Relaxed structures from a DFT study of these cases:
- bis(ethylbenzene)molybdenum adsorbed on a full inhibitor layer of acetic acid (bound by AcOH + OH* → C2H3O2* + H2O; 5.4 per nm²) on amorphous Al2O3 with 7.2 OH per nm²
- the reaction [C2H3O2]* + Mo(PhEt)2 → [C2H3O2]Mo(PhEt)* + PhEt (Mo(PhEt)2 = bis(ethylbenzene)molybdenum) at a full inhibitor layer of acetic acid (bound by AcOH + OH* → C2H3O2* + H2O; 5.4 per nm²) on amorphous Al2O3 with 7.2 OH per nm²
- the reaction O-H* + Mo(PhEt)2 → O-Mo(PhEt)(PhEt·H)* (Mo(PhEt)2 = bis(ethylbenzene)molybdenum) at a full inhibitor layer of acetic acid (bound by AcOH + OH* → C2H3O2* + H2O; 5.4 per nm²) on amorphous Al2O3 with 7.2 OH per nm²
- bis(ethylbenzene)molybdenum adsorbed on a full inhibitor layer of acetic acid (bound by AcOH + OH* → C2H3O2* + H2O; 5.4 per nm²), less one molecule per cell, on amorphous Al2O3 with 7.2 OH per nm²
- the reaction [C2H3O2]* + Mo(PhEt)2 → [C2H3O2]Mo(PhEt)* + PhEt (Mo(PhEt)2 = bis(ethylbenzene)molybdenum) at a full inhibitor layer of acetic acid (bound by AcOH + OH* → C2H3O2* + H2O; 5.4 per nm²), less one molecule per cell, on amorphous Al2O3 with 7.2 OH per nm²
- the reaction O-H* + Mo(PhEt)2 → O-Mo(PhEt)(PhEt·H)* (Mo(PhEt)2 = bis(ethylbenzene)molybdenum) at a full inhibitor layer of acetic acid (bound by AcOH + OH* → C2H3O2* + H2O; 5.4 per nm²), less one molecule per cell, on amorphous Al2O3 with 7.2 OH per nm²

They can include metastable forms and reference structures, such as a clean host or a free molecule. Learned potentials proposed many of the starting structures, and made any amorphous part.

A slab (Al36C26H44MoO66), relaxed in r2SCAN+rVV10 with the first 52 atoms held:
173
Lattice="10.3634 0 0 -0.0736 10.699 0 0 0 32.5" pbc="T T F"
H 0.559 4.656 6
H 9.607 0.713 6.199
H 5.632 10.403 6.731
O 0.467 5.129 6.829
O 9.748 10.666 6.761
H 9.216 6.821 7.071
O 5.081 10.394 7.52
H 5.85 3.325 7.611
H 1.074 0.032 7.696
O 8.667 6.339 7.703
O 9.895 2.857 7.856
O 7.309 9.059 7.923
O 7.394 1.112 8.008
O 5.21 2.731 8.013
O 2.407 3.369 8.13
Al 9.449 4.684 8.081
Al 1.776 5.05 8.104
O 2.843 6.349 8.106
Al 8.641 10.293 8.097
O 1.708 0.529 8.281
Al 1.059 2.227 8.485
Al 5.694 1.061 8.626
O 7.882 4.029 8.639
O 9.609 8.793 8.656
Al 8.473 2.212 8.85
Al 5.698 9.097 8.78
Al 8.071 7.672 8.858
O 3.776 9.044 9.201
Al 3.864 3.176 9.336
O 0.419 4.942 9.326
O 9.387 0.712 9.424
Al 3.141 7.388 9.432
O 4.031 1.361 9.509
O 6.329 7.542 9.528
Al 2.936 10.63 9.5
O 5.972 10.427 9.972
Al 6.879 4.149 10.114
O 0.801 2.328 10.245
O 5.134 4.168 10.174
Al 10.305 8.272 10.16
O 1.593 7.613 10.329
O 9.011 7.104 10.36
O 7.605 2.534 10.503
O 2.728 4.054 10.619
Al 0.226 0.58 10.739
O 4.096 6.629 10.674
Al 0.954 4.024 10.781
O 1.936 10.629 10.955
O 7.274 5.504 11.122
Al 5.875 6.843 11.183
O 9.971 9.604 11.252
Al 4.009 4.947 11.604
Al 5.885 10.169 11.632
Al 8.89 5.912 11.678
O 10.034 4.525 11.907
Al 8.047 1.869 12.09
Al 1.999 7.311 12.106
O 6.403 8.506 12.122
O 9.722 1.267 12.229
O 4.425 10.622 12.521
O 6.86 0.655 12.561
O 2.437 5.657 12.552
O 5.273 5.944 12.628
O 0.321 7.474 12.742
Al 2.584 10.426 12.696
O 4.473 3.622 12.834
Al 10.068 9.127 12.923
O 2.886 8.567 13.029
O 7.707 3.214 13.187
O 2.345 1.45 13.348
O 8.592 5.915 13.432
O 0.886 10.227 13.542
Al 0.442 1.24 13.694
Al 6.056 3.482 13.734
Al 9.487 4.297 13.766
Al 6.943 8.602 13.848
Al 3.542 2.566 13.924
Al 5.514 0.396 14.008
O 8.724 8.575 13.956
O 0.149 2.897 14.199
Al 2.136 5.411 14.277
Al 5.112 6.155 14.339
Al 9.704 6.948 14.441
O 5.203 2.044 14.513
O 0.437 5.508 14.609
O 5.529 7.84 14.608
Al 3.675 8.359 14.68
O 3.434 6.494 14.844
O 6.789 10.155 14.753
O 2.722 3.832 14.888
O 6.121 4.824 14.942
O 4.113 10.145 14.943
O 9.56 0.87 15.232
O 0.516 8.015 15.44
H 2.061 3.43 15.512
O 8.747 3.979 15.523
H 3.685 10.599 15.691
Al 8.129 10.617 15.784
Al 9.787 2.573 15.861
O 8.436 6.67 15.884
Al 7.547 5.125 15.988
O 2.536 8.577 16.133
O 2.906 1.393 16.325
H 8.244 7.49 16.376
C 1.359 8.163 16.358
O 1.101 2.636 16.632
O 8.36 9.218 16.896
O 7.326 1.01 16.952
C 1.921 1.677 17.005
O 5.539 6.446 17.217
O 8.982 2.361 17.562
O 7.003 4.84 17.677
C 7.885 1.797 17.791
H 0.145 7.198 17.829
C 0.992 7.879 17.778
C 5.995 5.616 17.998
C 8.439 9.324 18.214
H 0.613 0.566 18.264
C 1.61 1.014 18.305
H 1.846 7.459 18.307
H 0.722 8.818 18.269
H 0.301 3.872 18.377
H 2.36 0.264 18.546
H 8.188 7.257 18.691
H 6.701 8.195 18.665
O 9.01 10.244 18.774
H 6.124 2.196 18.894
C 7.752 8.222 18.961
H 1.559 1.782 19.084
C 7.183 2.03 19.085
H 2.591 4.372 19.219
C 0.435 4.566 19.191
H 8.681 4.947 19.413
C 5.468 5.43 19.39
H 5.092 4.411 19.503
H 7.626 2.867 19.617
H 4.673 6.142 19.592
H 7.281 1.119 19.68
C 1.73 4.845 19.681
C 9.671 5.173 19.793
H 7.851 8.377 20.032
H 6.28 5.547 20.111
H 9.912 1.247 20.754
C 1.901 5.738 20.768
C 9.849 6.077 20.87
H 1.912 8.885 21.133
H 2.893 5.946 21.156
H 0.161 9.059 21.23
H 1.962 1.411 21.325
H 3.89 3.446 21.322
H 8.987 6.542 21.338
Mo 0.464 4.103 21.434
C 0.78 6.375 21.367
C 10.232 1.9 21.56
H 4.121 1.751 21.758
C 1.056 8.822 21.81
C 1.245 2 21.885
H 8.227 2.59 22.041
C 4.137 2.772 22.145
C 9.281 2.658 22.287
C 0.959 7.422 22.427
H 5.157 2.98 22.472
H 1.171 9.588 22.578
C 1.698 2.865 22.913
H 1.861 7.206 23.007
H 0.116 7.383 23.123
C 3.153 2.964 23.293
C 9.712 3.508 23.332
C 0.728 3.618 23.634
H 3.314 3.945 23.749
H 8.989 4.099 23.883
H 3.363 2.226 24.078
H 1.055 4.292 24.418

A slab (Al36C10H24O66), relaxed in r2SCAN+rVV10 with the first 52 atoms held:
136
Lattice="10.3634 0 0 -0.0736 10.699 0 0 0 27.5" pbc="T T F"
H 0.559 4.656 6
H 9.607 0.713 6.199
H 5.632 10.403 6.731
O 0.467 5.129 6.829
O 9.748 10.666 6.761
H 9.216 6.821 7.071
O 5.081 10.394 7.52
H 5.85 3.325 7.611
H 1.074 0.032 7.696
O 8.667 6.339 7.703
O 9.895 2.857 7.856
O 7.309 9.059 7.923
O 7.394 1.112 8.008
O 5.21 2.731 8.013
O 2.407 3.369 8.13
Al 9.449 4.684 8.081
Al 1.776 5.05 8.104
O 2.843 6.349 8.106
Al 8.641 10.293 8.097
O 1.708 0.529 8.281
Al 1.059 2.227 8.485
Al 5.694 1.061 8.626
O 7.882 4.029 8.639
O 9.609 8.793 8.656
Al 8.473 2.212 8.85
Al 5.698 9.097 8.78
Al 8.071 7.672 8.858
O 3.776 9.044 9.201
Al 3.864 3.176 9.336
O 0.419 4.942 9.326
O 9.387 0.712 9.424
Al 3.141 7.388 9.432
O 4.031 1.361 9.509
O 6.329 7.542 9.528
Al 2.936 10.63 9.5
O 5.972 10.427 9.972
Al 6.879 4.149 10.114
O 0.801 2.328 10.245
O 5.134 4.168 10.174
Al 10.305 8.272 10.16
O 1.593 7.613 10.329
O 9.011 7.104 10.36
O 7.605 2.534 10.503
O 2.728 4.054 10.619
Al 0.226 0.58 10.739
O 4.096 6.629 10.674
Al 0.954 4.024 10.781
O 1.936 10.629 10.955
O 7.274 5.504 11.122
Al 5.875 6.843 11.183
O 9.971 9.604 11.252
Al 4.009 4.947 11.604
Al 5.883 10.171 11.631
Al 8.892 5.908 11.675
O 10.035 4.521 11.908
Al 8.047 1.87 12.09
Al 2.001 7.315 12.104
O 6.401 8.509 12.12
O 9.723 1.27 12.231
O 2.436 5.66 12.548
O 4.425 10.627 12.522
O 6.861 0.657 12.559
O 5.274 5.943 12.627
O 0.323 7.474 12.741
Al 2.583 10.432 12.695
O 4.467 3.624 12.843
Al 10.069 9.127 12.923
O 2.886 8.572 13.028
O 7.709 3.216 13.189
O 2.344 1.454 13.351
O 8.591 5.909 13.428
O 0.885 10.231 13.541
Al 0.44 1.243 13.7
Al 6.055 3.484 13.734
Al 9.478 4.289 13.77
Al 6.943 8.608 13.845
Al 3.54 2.566 13.944
O 8.722 8.569 13.947
Al 5.52 0.4 14.008
O 0.149 2.898 14.214
Al 2.134 5.416 14.271
Al 5.112 6.158 14.337
Al 9.698 6.945 14.432
O 5.209 2.046 14.516
O 0.438 5.513 14.613
O 5.53 7.843 14.603
Al 3.681 8.366 14.676
O 3.432 6.502 14.84
O 6.796 10.159 14.752
O 2.724 3.846 14.894
O 6.12 4.827 14.942
O 4.122 10.146 14.948
O 9.566 0.87 15.25
O 0.508 8.033 15.425
H 2.073 3.453 15.531
O 8.744 3.978 15.529
H 3.683 10.617 15.68
Al 8.127 10.62 15.798
Al 9.792 2.579 15.882
O 8.439 6.666 15.88
Al 7.543 5.124 15.993
O 2.53 8.573 16.13
O 2.921 1.421 16.264
H 8.229 7.496 16.349
C 1.368 8.113 16.335
O 1.112 2.635 16.654
C 1.914 1.639 16.942
O 8.342 9.19 16.882
O 7.332 1.016 16.959
O 5.535 6.448 17.21
O 8.988 2.367 17.58
O 6.984 4.832 17.675
H 0.231 6.941 17.702
C 1.028 7.681 17.727
C 7.888 1.806 17.799
H 0.552 0.421 18.036
C 5.953 5.583 17.975
C 1.565 0.817 18.137
H 1.916 7.287 18.217
C 8.488 9.255 18.196
H 2.286 0.014 18.274
H 0.685 8.551 18.295
H 8.394 7.136 18.547
H 6.888 7.999 18.785
O 8.989 10.211 18.762
H 6.108 2.105 18.9
C 7.967 8.06 18.941
H 1.54 1.461 19.019
C 7.178 2.042 19.086
H 4.915 4.307 19.322
C 5.334 5.315 19.316
H 4.55 6.038 19.525
H 7.546 2.942 19.568
H 7.365 1.174 19.722
H 8.192 8.155 19.999
H 6.101 5.349 20.091

A slab (Al36C10H24O66), relaxed in r2SCAN+rVV10 with the first 52 atoms held:
136
Lattice="10.3634 0 0 -0.0736 10.699 0 0 0 27.5" pbc="T T F"
H 0.559 4.656 6
H 9.607 0.713 6.199
H 5.632 10.403 6.731
O 0.467 5.129 6.829
O 9.748 10.666 6.761
H 9.216 6.821 7.071
O 5.081 10.394 7.52
H 5.85 3.325 7.611
H 1.074 0.032 7.696
O 8.667 6.339 7.703
O 9.895 2.857 7.856
O 7.309 9.059 7.923
O 7.394 1.112 8.008
O 5.21 2.731 8.013
O 2.407 3.369 8.13
Al 9.449 4.684 8.081
Al 1.776 5.05 8.104
O 2.843 6.349 8.106
Al 8.641 10.293 8.097
O 1.708 0.529 8.281
Al 1.059 2.227 8.485
Al 5.694 1.061 8.626
O 7.882 4.029 8.639
O 9.609 8.793 8.656
Al 8.473 2.212 8.85
Al 5.698 9.097 8.78
Al 8.071 7.672 8.858
O 3.776 9.044 9.201
Al 3.864 3.176 9.336
O 0.419 4.942 9.326
O 9.387 0.712 9.424
Al 3.141 7.388 9.432
O 4.031 1.361 9.509
O 6.329 7.542 9.528
Al 2.936 10.63 9.5
O 5.972 10.427 9.972
Al 6.879 4.149 10.114
O 0.801 2.328 10.245
O 5.134 4.168 10.174
Al 10.305 8.272 10.16
O 1.593 7.613 10.329
O 9.011 7.104 10.36
O 7.605 2.534 10.503
O 2.728 4.054 10.619
Al 0.226 0.58 10.739
O 4.096 6.629 10.674
Al 0.954 4.024 10.781
O 1.936 10.629 10.955
O 7.274 5.504 11.122
Al 5.875 6.843 11.183
O 9.971 9.604 11.252
Al 4.009 4.947 11.604
Al 5.884 10.171 11.631
Al 8.891 5.907 11.675
O 10.035 4.521 11.908
Al 8.047 1.871 12.09
Al 2.002 7.317 12.105
O 6.402 8.509 12.121
O 9.723 1.271 12.232
O 2.437 5.662 12.548
O 4.427 10.628 12.522
O 6.862 0.656 12.559
O 5.274 5.943 12.626
O 0.325 7.477 12.745
Al 2.584 10.434 12.695
O 4.465 3.624 12.846
Al 10.07 9.129 12.923
O 2.887 8.574 13.029
O 7.707 3.216 13.188
O 2.345 1.456 13.35
O 8.592 5.91 13.428
O 0.886 10.233 13.541
Al 0.442 1.245 13.699
Al 6.054 3.485 13.734
Al 9.481 4.291 13.771
Al 6.945 8.61 13.845
O 8.723 8.57 13.949
Al 5.522 0.401 14.007
Al 3.539 2.567 13.952
O 0.153 2.899 14.213
Al 2.136 5.419 14.27
Al 5.113 6.16 14.336
Al 9.699 6.946 14.431
O 5.211 2.047 14.517
O 0.439 5.515 14.613
O 5.532 7.844 14.604
Al 3.682 8.367 14.677
O 3.434 6.504 14.84
O 6.798 10.162 14.754
O 2.725 3.851 14.896
O 6.121 4.829 14.94
O 4.125 10.146 14.947
O 9.569 0.872 15.25
O 0.509 8.032 15.43
H 2.074 3.462 15.536
O 8.746 3.979 15.528
H 3.684 10.619 15.676
Al 8.13 10.623 15.798
Al 9.795 2.582 15.882
O 8.441 6.663 15.884
Al 7.543 5.123 15.995
O 2.531 8.574 16.131
O 2.927 1.432 16.24
C 1.37 8.111 16.337
H 8.227 7.493 16.351
O 1.118 2.641 16.652
C 1.923 1.643 16.925
O 8.34 9.191 16.88
O 7.342 1.016 16.969
O 5.558 6.45 17.21
O 9 2.368 17.581
O 6.976 4.808 17.672
H 0.237 6.935 17.705
C 1.035 7.676 17.73
C 7.904 1.801 17.809
H 0.579 0.391 18.003
C 5.943 5.56 17.964
C 1.583 0.807 18.112
H 2.317 0.016 18.247
H 1.924 7.28 18.216
C 8.486 9.258 18.194
H 0.693 8.543 18.301
H 8.321 7.145 18.555
H 6.843 8.057 18.782
O 9.019 10.198 18.756
H 6.138 2.085 18.943
C 7.923 8.084 18.943
H 1.538 1.443 18.999
C 7.212 2.024 19.108
H 4.644 4.361 19.127
C 5.263 5.252 19.265
H 7.586 2.921 19.59
H 4.623 6.079 19.562
H 7.416 1.153 19.734
H 5.993 5.026 20.042
H 8.148 8.175 20.002

A slab (Al36C18H34MoO66), relaxed in r2SCAN+rVV10 with the first 52 atoms held:
155
Lattice="10.3634 0 0 -0.0736 10.699 0 0 0 32.5" pbc="T T F"
H 0.559 4.656 6
H 9.607 0.713 6.199
H 5.632 10.403 6.731
O 0.467 5.129 6.829
O 9.748 10.666 6.761
H 9.216 6.821 7.071
O 5.081 10.394 7.52
H 5.85 3.325 7.611
H 1.074 0.032 7.696
O 8.667 6.339 7.703
O 9.895 2.857 7.856
O 7.309 9.059 7.923
O 7.394 1.112 8.008
O 5.21 2.731 8.013
O 2.407 3.369 8.13
Al 9.449 4.684 8.081
Al 1.776 5.05 8.104
O 2.843 6.349 8.106
Al 8.641 10.293 8.097
O 1.708 0.529 8.281
Al 1.059 2.227 8.485
Al 5.694 1.061 8.626
O 7.882 4.029 8.639
O 9.609 8.793 8.656
Al 8.473 2.212 8.85
Al 5.698 9.097 8.78
Al 8.071 7.672 8.858
O 3.776 9.044 9.201
Al 3.864 3.176 9.336
O 0.419 4.942 9.326
O 9.387 0.712 9.424
Al 3.141 7.388 9.432
O 4.031 1.361 9.509
O 6.329 7.542 9.528
Al 2.936 10.63 9.5
O 5.972 10.427 9.972
Al 6.879 4.149 10.114
O 0.801 2.328 10.245
O 5.134 4.168 10.174
Al 10.305 8.272 10.16
O 1.593 7.613 10.329
O 9.011 7.104 10.36
O 7.605 2.534 10.503
O 2.728 4.054 10.619
Al 0.226 0.58 10.739
O 4.096 6.629 10.674
Al 0.954 4.024 10.781
O 1.936 10.629 10.955
O 7.274 5.504 11.122
Al 5.875 6.843 11.183
O 9.971 9.604 11.252
Al 4.009 4.947 11.604
Al 5.873 10.165 11.627
Al 8.894 5.903 11.682
O 10.04 4.515 11.911
Al 8.051 1.869 12.089
Al 1.995 7.286 12.106
O 6.39 8.509 12.121
O 9.723 1.258 12.244
O 6.836 0.675 12.54
O 4.412 10.618 12.518
O 2.442 5.636 12.572
O 5.27 5.95 12.63
O 0.319 7.468 12.732
Al 2.571 10.418 12.697
O 4.499 3.62 12.805
Al 10.059 9.12 12.915
O 2.886 8.556 13.01
O 7.715 3.2 13.198
O 2.35 1.424 13.392
O 8.6 5.894 13.435
O 0.878 10.212 13.554
Al 0.419 1.223 13.741
Al 6.069 3.473 13.742
Al 9.507 4.28 13.789
Al 6.941 8.606 13.845
Al 3.54 2.589 13.862
O 8.713 8.557 13.924
Al 5.52 0.415 13.978
O 0.177 2.887 14.231
Al 2.15 5.374 14.311
Al 5.127 6.14 14.347
Al 9.709 6.946 14.422
O 5.173 2.047 14.509
O 0.448 5.513 14.607
O 5.539 7.828 14.612
Al 3.69 8.322 14.631
O 6.787 10.171 14.719
O 3.448 6.477 14.843
O 2.742 3.786 14.915
O 6.145 4.818 14.935
O 4.128 10.145 14.914
O 9.561 0.872 15.275
O 0.495 8.031 15.43
O 8.776 3.979 15.535
H 2.125 3.395 15.628
H 3.928 10.393 15.822
Al 8.076 10.671 15.8
Al 9.858 2.596 15.936
O 8.444 6.683 15.871
Al 7.578 5.126 15.977
O 2.537 8.655 16.03
C 1.29 8.556 16.241
H 8.24 7.505 16.356
O 1.126 2.746 16.685
O 7.227 1.114 16.858
O 8.179 9.231 16.889
H 0.726 6.013 16.969
O 5.378 6.332 17.211
H 0.261 10.065 17.269
C 0.781 9.137 17.508
O 8.914 2.369 17.578
O 6.964 4.827 17.632
C 7.782 1.854 17.745
C 5.839 5.436 17.91
C 1.655 2.7 17.965
O 2.992 2.936 18.025
C 0.934 5.92 18.026
H 0.078 8.455 17.973
H 2.657 7.267 18.066
H 1.593 9.345 18.196
C 8.222 9.291 18.216
H 9.761 4.427 18.347
H 1.837 0.652 18.448
H 8.447 7.195 18.604
H 6.785 7.775 18.6
H 0.198 1.267 18.721
C 1.993 6.653 18.656
C 1.254 1.508 18.795
H 5.974 2.001 18.847
C 0.143 5.05 18.826
O 8.588 10.281 18.82
Mo 2.291 4.51 18.926
C 7.802 8.027 18.905
C 7.046 2.078 19.018
H 4.839 3.907 18.992
C 5.151 4.943 19.152
H 7.316 3.036 19.45
H 4.306 5.6 19.387
H 7.346 1.277 19.696
H 1.507 1.675 19.842
H 5.831 4.932 20.005
H 7.862 8.155 19.983
C 2.186 6.533 20.058
C 0.499 4.743 20.176
H 9.732 2.948 20.311
H 3.039 7.03 20.508
H 8.198 4.904 20.703
C 1.543 5.505 20.792
C 10.028 3.776 20.96
C 8.778 4.461 21.518
H 0.258 3.349 21.774
H 1.785 5.342 21.834
H 8.138 3.753 22.051
H 9.045 5.267 22.205

A slab (Al36C10H24O66), relaxed in r2SCAN+rVV10 with the first 52 atoms held:
136
Lattice="10.3634 0 0 -0.0736 10.699 0 0 0 27.5" pbc="T T F"
H 0.559 4.656 6
H 9.607 0.713 6.199
H 5.632 10.403 6.731
O 0.467 5.129 6.829
O 9.748 10.666 6.761
H 9.216 6.821 7.071
O 5.081 10.394 7.52
H 5.85 3.325 7.611
H 1.074 0.032 7.696
O 8.667 6.339 7.703
O 9.895 2.857 7.856
O 7.309 9.059 7.923
O 7.394 1.112 8.008
O 5.21 2.731 8.013
O 2.407 3.369 8.13
Al 9.449 4.684 8.081
Al 1.776 5.05 8.104
O 2.843 6.349 8.106
Al 8.641 10.293 8.097
O 1.708 0.529 8.281
Al 1.059 2.227 8.485
Al 5.694 1.061 8.626
O 7.882 4.029 8.639
O 9.609 8.793 8.656
Al 8.473 2.212 8.85
Al 5.698 9.097 8.78
Al 8.071 7.672 8.858
O 3.776 9.044 9.201
Al 3.864 3.176 9.336
O 0.419 4.942 9.326
O 9.387 0.712 9.424
Al 3.141 7.388 9.432
O 4.031 1.361 9.509
O 6.329 7.542 9.528
Al 2.936 10.63 9.5
O 5.972 10.427 9.972
Al 6.879 4.149 10.114
O 0.801 2.328 10.245
O 5.134 4.168 10.174
Al 10.305 8.272 10.16
O 1.593 7.613 10.329
O 9.011 7.104 10.36
O 7.605 2.534 10.503
O 2.728 4.054 10.619
Al 0.226 0.58 10.739
O 4.096 6.629 10.674
Al 0.954 4.024 10.781
O 1.936 10.629 10.955
O 7.274 5.504 11.122
Al 5.875 6.843 11.183
O 9.971 9.604 11.252
Al 4.009 4.947 11.604
Al 5.884 10.171 11.631
Al 8.891 5.908 11.675
O 10.035 4.522 11.908
Al 8.047 1.872 12.091
Al 2.001 7.318 12.104
O 6.402 8.509 12.121
O 9.722 1.271 12.231
O 2.437 5.664 12.547
O 4.426 10.629 12.521
O 6.862 0.656 12.559
O 5.275 5.943 12.627
O 0.325 7.478 12.744
Al 2.585 10.435 12.693
O 4.463 3.625 12.848
Al 10.071 9.13 12.923
O 2.888 8.574 13.028
O 7.706 3.217 13.189
O 2.345 1.457 13.346
O 8.592 5.911 13.428
O 0.887 10.234 13.54
Al 0.443 1.246 13.697
Al 6.053 3.486 13.736
Al 9.483 4.294 13.77
Al 6.945 8.609 13.846
O 8.723 8.572 13.948
Al 5.522 0.402 14.006
Al 3.538 2.566 13.954
O 0.152 2.9 14.212
Al 2.135 5.421 14.269
Al 5.112 6.159 14.337
Al 9.7 6.949 14.431
O 5.211 2.047 14.518
O 0.438 5.516 14.611
O 5.533 7.843 14.605
Al 3.683 8.368 14.675
O 3.434 6.505 14.84
O 6.798 10.161 14.753
O 2.72 3.852 14.892
O 6.119 4.829 14.946
O 4.127 10.146 14.947
O 9.569 0.873 15.249
O 0.508 8.032 15.432
H 2.068 3.463 15.531
O 8.747 3.98 15.527
H 3.68 10.625 15.669
Al 8.13 10.624 15.796
Al 9.796 2.583 15.88
O 8.439 6.669 15.878
Al 7.546 5.126 15.991
O 2.532 8.577 16.128
O 2.926 1.434 16.222
C 1.37 8.12 16.339
H 8.232 7.497 16.352
O 1.118 2.638 16.651
C 1.925 1.641 16.914
O 8.34 9.195 16.883
O 7.339 1.02 16.962
O 5.545 6.456 17.229
O 8.998 2.37 17.579
O 7.009 4.849 17.684
H 0.264 6.931 17.717
C 1.033 7.701 17.736
C 7.899 1.808 17.801
H 0.588 0.383 17.99
C 5.996 5.616 18.004
C 1.593 0.798 18.099
H 2.327 0.006 18.226
H 1.93 7.35 18.243
C 8.484 9.269 18.197
H 0.649 8.567 18.282
H 8.309 7.156 18.557
H 6.842 8.082 18.805
O 9.011 10.215 18.756
H 6.124 2.077 18.923
H 1.551 1.429 18.989
C 7.924 8.098 18.951
C 7.198 2.039 19.095
C 5.451 5.412 19.388
H 5.07 4.394 19.481
H 7.555 2.949 19.565
H 4.656 6.122 19.592
H 7.414 1.181 19.735
H 8.162 8.186 20.008
H 6.254 5.519 20.12
